Trigonal P2Se from first principles

This crystal was derived from Bi2Se (P-3m1; itself a constructed crystal) by replacing Bi by P.

How was it computed?
The geometry is from r2SCAN+rVV10 (VASP, 450 eV cutoff) under symmetry constraints. Values from rev-vdW-DF2 (VASP) follow a separate relaxation.

Computing times, on virtual CPUs of a shared Intel Xeon server
Method | k-points | One run
r2SCAN+rVV10 (VASP) | 11×11×3 | 2.1 min on 8 CPUs
rev-vdW-DF2 (VASP) | 11×11×3 | 98 s on 2 CPUs
r2SCAN (VASP) | 11×11×3 | 12 min on 1 CPU
OFR2 (VASP) | 11×11×3 | 2 min on 1 CPU
HSE06 (VASP) | 10×10×4 | 27 min on 16 CPUs
One run is the wall time to compute the 9-atom cell from scratch, at fixed geometry with those k-points, plus any analysis of its bands, orbitals and charges, which differs between methods. HSE06 (VASP) takes its exact exchange from every second k-point along each axis.

A machine-learned potential finds that this structure, once disturbed, distorts and gains at least 24 meV per atom. The formation energy's elemental references include orthorhombic P. The density of states is a broadened average over interpolated bands, and can be 20% or more from the value at the Fermi level itself.

What does the calculation predict?
Property | Method and value
Formation energy (eV/atom) | r2SCAN+rVV10 gives 0.105, rev-vdW-DF2 gives 0.061
Volume per atom (Å³) | r2SCAN+rVV10 gives 19.63, rev-vdW-DF2 gives 19.41
Density of states at E_F (states/eV per atom) | r2SCAN+rVV10 gives 0.07, rev-vdW-DF2 gives 0.08

It has no band gap in r2SCAN+rVV10, and the states at the Fermi level are mainly P p, Se p and P s. It has none in HSE06 either.

What is known of its stability?
In r2SCAN+rVV10 it is unstable against its elements.

Where are the atoms?
The crystal is trigonal (P-3m1). Its primitive cell in POSCAR format:
P2Se
1.0
1.751 3.0329 0
1.751 -3.0329 0
0 0 -16.6304
Se P
3 6
Direct
0 0 0
0.3333 0.6667 0.8113
0.6667 0.3333 0.1887
0 0 0.3762
0 0 0.6238
0.3333 0.6667 0.1021
0.6667 0.3333 0.8979
0.3333 0.6667 0.4437
0.6667 0.3333 0.5563